Relaxed structures: K0.5Ag0.5SbO3/KTaO3 on SrTiO3(001)

Each layer is strained to the substrate's lattice, and an alloy is one ordered cell. In a superlattice, the layers' middles were held while the interfaces relaxed.

A superlattice of the two layers (Ag6K18O72Sb11Ta13), relaxed in r2SCAN:
120
Lattice="5.524 0 0 0 5.524 0 0 0 47.926" pbc="T T T"
O 4.152 4.143 0.066
K 2.791 5.505 1.93
O 0.102 0.219 1.977
Ag 0.028 2.737 1.967
O 2.621 2.668 1.987
O 4.347 3.946 3.658
O 1.576 4.333 3.937
O 3.954 1.185 3.96
Sb 2.77 2.764 3.961
Sb 0 5.521 3.957
O 1.193 1.57 4.232
K 2.719 0.041 5.938
Ag 5.498 2.79 5.94
O 3.041 2.913 5.94
O 5.38 5.241 5.94
O 1.208 1.554 7.598
Sb 0 0 7.922
O 3.967 1.205 7.922
Sb 2.762 2.762 7.922
O 1.557 4.319 7.922
O 4.316 3.97 8.246
O 0.155 0.289 9.902
O 2.474 2.607 9.902
Ag 0.03 2.732 9.902
K 2.8 5.486 9.902
O 4.316 3.97 11.559
Sb 0 0 11.883
O 3.967 1.205 11.883
Sb 2.762 2.762 11.883
O 1.557 4.319 11.883
O 1.208 1.554 12.207
K 2.724 0.038 13.863
Ag 5.494 2.792 13.863
O 3.05 2.917 13.863
O 5.369 5.235 13.863
O 1.205 1.557 15.527
O 3.964 1.201 15.846
Sb 2.763 2.762 15.846
O 1.561 4.322 15.846
Sb 0 5.523 15.846
O 4.321 3.964 16.17
O 0.145 0.276 17.829
O 2.485 2.617 17.83
Ag 0.028 2.733 17.832
K 2.805 5.481 17.835
O 4.336 3.949 19.552
Sb 0.001 0.004 19.812
O 3.946 1.189 19.829
Sb 2.755 2.76 19.813
O 1.573 4.341 19.826
O 1.176 1.584 20.105
K 2.736 0.024 21.85
Ag 5.494 2.781 21.821
O 2.912 2.852 21.793
O 5.434 5.37 21.793
O 1.364 1.395 23.726
O 4.135 1.376 23.812
Ta 2.763 2.771 23.795
O 1.385 4.15 23.815
Ta 5.511 5.518 23.792
O 4.127 4.157 23.902
O 0.027 0.024 25.801
K 2.759 0.001 25.81
O 2.736 2.732 25.8
K 5.522 2.762 25.801
Ta 0.001 0.001 27.813
O 1.38 1.38 27.834
O 4.143 1.381 27.814
Ta 2.76 2.76 27.814
O 1.38 4.142 27.814
O 4.142 4.143 27.795
K -0.001 2.762 29.826
O 2.767 2.766 29.826
K 2.762 5.523 29.826
O 5.519 5.519 29.826
Ta 0 0 31.839
O 1.379 1.383 31.838
O 4.141 1.379 31.84
Ta 2.762 2.762 31.839
O 1.383 4.145 31.838
O 4.145 4.141 31.84
O 0.001 0 33.85
K 2.762 0 33.85
K 0 2.762 33.85
O 2.761 2.762 33.85
Ta 0 0 35.861
O 1.379 1.383 35.862
O 4.141 1.379 35.86
Ta 2.762 2.762 35.861
O 1.383 4.145 35.862
O 4.145 4.141 35.86
K 2.762 0 37.872
O 5.523 0 37.872
K 0 2.762 37.872
O 2.763 2.762 37.872
Ta 0.001 0 39.883
O 1.381 1.38 39.878
O 4.144 1.381 39.882
Ta 2.762 2.761 39.883
O 1.381 4.143 39.883
O 4.143 4.143 39.887
O 0.006 0.007 41.897
K 2.762 0 41.892
K 0 2.762 41.893
O 2.757 2.754 41.89
O 1.381 1.382 43.919
O 4.142 1.38 43.901
Ta 2.764 2.763 43.902
O 1.383 4.143 43.895
O 4.145 4.14 43.875
Ta 0 5.522 43.904
K 0.001 2.76 45.909
O 2.786 2.796 45.913
K 2.766 5.52 45.898
O 5.497 5.49 45.907
O 1.404 1.358 47.798
Sb 0.008 0.002 47.909
O 4.155 1.386 47.889
Ta 2.757 2.748 47.917
O 1.376 4.14 47.913
